Relaxed surfaces of BiTa2O6F (Imma)

Miller indices refer to the conventional cell with roughly a = 7.4 Å, b = 7.6 Å, c = 10.5 Å. A slab's termination, or an adsorbate's site, needn't be the most stable one. Unless it was free, the lattice is the bulk crystal's, which may come from another functional.

A (011) slab (4 Bi, 4 F, 24 O and 8 Ta atoms), relaxed in r2SCAN+rVV10 with the first 17 atoms held:
40
Lattice="7.2922 0 0 3.6461 6.4053 0 0 0 27.3654" pbc="T T F"
Ta 3.646 2.191 11.608
Bi 7.292 2.191 11.608
Ta 5.469 5.394 11.608
Ta 9.115 5.394 11.608
O 2.167 3.487 11.957
O 5.125 3.487 11.957
O 3.646 6.012 12.054
O 3.646 1.546 13.452
O 5.813 5.665 13.527
O 8.771 5.665 13.527
F 7.292 2.081 13.838
Bi 0 0 14.647
Ta 3.646 0 14.647
F 3.646 4.324 15.455
O 2.167 0.74 15.766
O 5.125 0.74 15.766
O 7.292 4.86 15.842
O 5.26 4.024 7.558
O 9.324 4.024 7.558
Bi 7.292 4.568 8.378
Ta 3.646 4.154 8.603
F 7.292 2.671 9.293
O 3.646 2.642 9.639
O 4.913 5.202 9.789
O 9.671 5.202 9.789
O 7.292 4.829 11.128
O 2.161 0.93 11.258
O 5.132 0.93 11.258
O 7.292 0.772 17.489
Ta 1.881 1.129 17.547
Ta 5.411 1.129 17.547
O 5.779 3.06 17.675
O 8.806 3.06 17.675
O 3.646 1.787 18.105
Bi 3.646 4.1 18.069
Ta 7.292 4.364 18.096
O 5.856 5.828 18.252
O 8.729 5.828 18.252
O 7.292 3.933 19.764
F 3.646 3.871 20.057

A (011) slab (8 Bi, 8 F, 48 O and 16 Ta atoms), relaxed in r2SCAN+rVV10 with the first 20 atoms held:
80
Lattice="7.2922 0 0 0 12.8107 0 0 0 27.0546" pbc="T T F"
O 0 3.569 12.332
O 3.646 9.974 12.332
O 1.479 1.283 12.408
O 5.813 1.283 12.408
O 2.167 7.689 12.408
O 5.125 7.689 12.408
F 3.646 4.105 12.719
F 0 10.51 12.719
Ta 0 2.024 13.527
Bi 3.646 2.024 13.527
Bi 0 8.429 13.527
Ta 3.646 8.429 13.527
F 0 6.348 14.336
F 3.646 12.753 14.336
O 1.479 2.764 14.647
O 5.813 2.764 14.647
O 2.167 9.169 14.647
O 5.125 9.169 14.647
O 0 0.478 14.722
O 3.646 6.883 14.722
Bi 0 0.225 7.365
Ta 0 6.269 7.673
F 3.646 4.62 8.179
F 0 11.086 8.154
O 0 4.648 8.378
O 1.559 0.748 8.537
O 5.733 0.748 8.537
O 1.36 7.076 8.481
O 5.932 7.076 8.481
O 3.646 11.019 8.495
O 2.201 9.163 10.032
O 5.091 9.163 10.032
O 1.438 2.844 10.118
O 5.854 2.844 10.118
O 3.646 6.689 10.209
Ta 3.646 10.584 10.196
Bi 3.646 4.418 10.254
Ta 1.807 0.94 10.467
Ta 5.485 0.94 10.467
O 0 0.184 10.618
Ta 0 4.078 10.575
O 1.442 5.438 10.619
O 5.85 5.438 10.619
Ta 1.848 7.413 10.564
Ta 5.444 7.413 10.564
Bi 0 10.829 10.555
O 2.152 11.81 10.707
O 5.14 11.81 10.707
O 3.646 1.377 10.821
O 0 7.851 10.979
O 3.646 2.601 16.076
O 0 9.075 16.233
O 1.494 11.453 16.347
O 5.798 11.453 16.347
O 2.204 5.014 16.435
O 5.088 5.014 16.435
O 3.646 10.269 16.436
Ta 1.798 3.039 16.49
Ta 5.494 3.039 16.49
Ta 3.646 6.375 16.48
Bi 3.646 12.435 16.5
Ta 1.839 9.513 16.587
Ta 5.454 9.513 16.587
O 0 3.763 16.845
Bi 0 6.034 16.801
O 2.208 7.609 16.936
O 5.085 7.609 16.936
Ta 0 12.68 16.859
O 1.445 1.289 17.023
O 5.847 1.289 17.023
O 2.087 9.705 18.517
O 5.205 9.705 18.517
O 2.286 3.376 18.573
O 5.007 3.376 18.573
O 0 12.245 18.559
O 3.646 5.805 18.676
F 0 5.833 18.875
F 3.646 12.177 18.9
Ta 3.646 4.184 19.381
Bi 3.646 10.228 19.689

A (110) slab (12 Bi, 12 F, 72 O and 24 Ta atoms), relaxed in r2SCAN+rVV10 with the first 54 atoms held:
120
Lattice="10.3914 0 0 0 10.4551 0 0 0 30.577" pbc="T T F"
O 1.255 3.915 12.098
O 6.451 9.143 12.098
O 3.941 4.395 12.591
O 9.136 9.623 12.591
O 0.555 1.201 12.676
F 3.981 1.201 12.676
O 7.031 1.201 12.676
O 1.835 6.428 12.676
O 5.751 6.428 12.676
F 9.176 6.428 12.676
O 9.136 3.234 12.761
O 3.941 8.462 12.761
O 6.451 3.714 13.254
O 1.255 8.942 13.254
Ta 7.794 2.472 13.982
Bi 0 5.086 13.982
Ta 5.196 5.086 13.982
Ta 2.598 7.7 13.982
Ta 0 10.314 13.982
Bi 5.196 10.314 13.982
O 9.136 1.231 14.71
O 3.941 6.458 14.71
O 6.451 1.711 15.204
O 1.255 6.938 15.204
F 1.215 3.744 15.288
O 4.641 3.744 15.288
O 8.556 3.744 15.288
O 3.36 8.972 15.288
F 6.411 8.972 15.288
O 9.837 8.972 15.288
O 1.255 0.55 15.373
O 6.451 5.777 15.373
O 3.941 1.03 15.866
O 9.136 6.257 15.866
Bi 0 2.402 16.595
Ta 5.196 2.402 16.595
Ta 7.794 5.016 16.595
Ta 0 7.629 16.595
Bi 5.196 7.629 16.595
Ta 2.598 10.243 16.595
O 6.451 3.774 17.323
O 1.255 9.001 17.323
O 9.136 4.254 17.816
O 3.941 9.481 17.816
O 1.835 1.059 17.901
O 5.751 1.059 17.901
F 9.176 1.059 17.901
O 0.555 6.287 17.901
F 3.981 6.287 17.901
O 7.031 6.287 17.901
O 3.941 3.093 17.986
O 9.136 8.32 17.986
O 1.255 3.573 18.479
O 6.451 8.8 18.479
O 3.33 3.441 7.283
O 1.146 1.108 7.409
O 9.102 8.727 7.594
O 8.469 5.927 7.931
F 2.846 6.295 7.908
O 6.309 9.101 8.042
O 0.747 3.921 8.107
Ta 2.171 2.329 8.318
Bi 4.328 4.962 8.297
Bi 9.759 0.132 8.424
O 3.755 1.056 8.574
Ta 7.946 7.661 8.668
Ta 10.004 5.111 8.994
Ta 5.133 10.22 8.982
F 0.679 9.51 9.658
O 3.292 3.88 9.938
O 9.27 6.89 9.908
O 6.469 7.248 9.94
O 1.273 2.058 10.015
F 6.04 4.151 10.023
O 8.373 9.188 10.001
O 6.33 0.68 10.088
O 1.124 5.8 10.074
O 9.429 3.903 10.19
O 4.371 9.085 10.15
O 9.055 1.237 10.71
O 3.844 6.45 10.732
Ta 2.497 5.175 11.24
Ta 0.032 2.484 11.419
Ta 5.25 7.666 11.364
Bi 10.347 7.947 11.413
Ta 7.757 10.376 11.359
Bi 5.118 2.888 11.48
Bi 10.314 9.828 19.097
Ta 2.561 2.34 19.218
Bi 5.151 4.768 19.164
Ta 0.054 5.049 19.213
Ta 5.228 10.232 19.158
Ta 7.692 7.54 19.337
O 9.039 6.266 19.845
O 3.86 1.023 19.867
O 9.567 3.631 20.427
O 4.233 8.813 20.387
O 1.134 1.581 20.489
O 6.32 6.916 20.503
O 6.468 0.203 20.562
O 3.177 3.528 20.576
O 1.273 5.467 20.637
F 0.844 8.564 20.554
O 8.487 8.835 20.639
O 4.075 5.826 20.669
F 5.875 3.206 20.919
Ta 10.329 2.495 21.595
Ta 4.808 7.604 21.583
Ta 2.75 5.054 21.909
O 8.951 1.204 22.003
Bi 4.563 2.128 22.153
Bi 9.524 7.754 22.279
Ta 7.367 10.387 22.259
O 1.114 3.614 22.535
O 5.943 8.794 22.47
O 3.274 6.789 22.646
F 8.042 6.421 22.669
O 3.907 3.988 22.983
O 6.342 1.152 23.168
O 8.526 9.274 23.293

A (010) slab (10 Bi, 10 F, 60 O and 20 Ta atoms), relaxed in r2SCAN+rVV10 with the first 32 atoms held:
100
Lattice="7.2922 0 0 0 10.3914 0 0 0 33.6305" pbc="T T F"
O 1.479 6.451 14.467
O 5.813 6.451 14.467
O 2.167 9.136 14.467
O 5.125 9.136 14.467
Bi 0 0 14.942
Ta 3.646 0 14.942
Ta 0 5.196 14.942
Bi 3.646 5.196 14.942
O 2.167 1.255 15.417
O 5.125 1.255 15.417
O 1.479 3.941 15.417
O 5.813 3.941 15.417
O 0 1.835 16.815
Ta 1.823 2.598 16.815
Ta 5.469 2.598 16.815
O 3.646 3.36 16.815
O 0 5.751 16.815
F 3.646 6.411 16.815
F 0 9.176 16.815
O 3.646 9.837 16.815
O 2.167 1.255 18.213
O 5.125 1.255 18.213
O 1.479 3.941 18.213
O 5.813 3.941 18.213
Bi 0 0 18.688
Ta 3.646 0 18.688
Ta 0 5.196 18.688
Bi 3.646 5.196 18.688
O 1.479 6.451 19.163
O 5.813 6.451 19.163
O 2.167 9.136 19.163
O 5.125 9.136 19.163
O 2.117 10.181 6.846
O 5.176 10.181 6.846
Bi 0 0.894 6.902
F 3.646 7.607 7.113
Ta 3.646 9.45 7.511
O 1.387 2.326 7.898
O 5.905 2.326 7.898
F 0 10.164 8.708
O 3.646 9.547 9.359
O 3.646 3.433 9.472
O 0 4.176 9.5
Ta 1.692 2.824 9.621
Ta 5.6 2.824 9.621
O 0 2.046 10.439
O 2.239 1.202 10.515
O 5.054 1.202 10.515
Bi 0 0.007 10.992
Bi 3.646 5.327 11
O 1.819 4.211 11.09
O 5.474 4.211 11.09
Ta 3.646 0.009 11.222
Ta 0 5.084 11.36
O 1.253 6.595 11.636
O 6.039 6.595 11.636
O 2.199 9.143 11.678
O 5.093 9.143 11.678
F 0 1.021 12.941
F 3.646 4.312 12.909
O 3.646 0.601 13.035
O 3.646 7.066 13.047
Ta 1.803 7.811 13.045
Ta 5.489 7.811 13.045
O 0 4.463 13.093
O 0 8.573 13.226
O 0 8.573 20.404
O 0 4.463 20.538
O 3.646 0.601 20.596
O 3.646 7.066 20.583
Ta 1.803 7.811 20.585
Ta 5.489 7.811 20.585
F 0 1.021 20.689
F 3.646 4.312 20.721
O 1.253 6.595 21.994
O 6.039 6.595 21.994
O 2.199 9.143 21.952
O 5.093 9.143 21.952
Ta 0 5.084 22.271
Ta 3.646 0.009 22.408
O 1.819 4.211 22.541
O 5.474 4.211 22.541
Bi 0 0.007 22.638
Bi 3.646 5.327 22.63
O 2.239 1.202 23.115
O 5.054 1.202 23.115
O 0 2.046 23.191
Ta 1.692 2.824 24.01
Ta 5.6 2.824 24.01
O 0 4.176 24.131
O 3.646 3.433 24.158
O 3.646 9.547 24.271
F 0 10.164 24.922
O 1.387 2.326 25.732
O 5.905 2.326 25.732
Ta 3.646 9.45 26.119
F 3.646 7.607 26.517
Bi 0 0.894 26.729
O 2.117 10.181 26.785
O 5.176 10.181 26.785
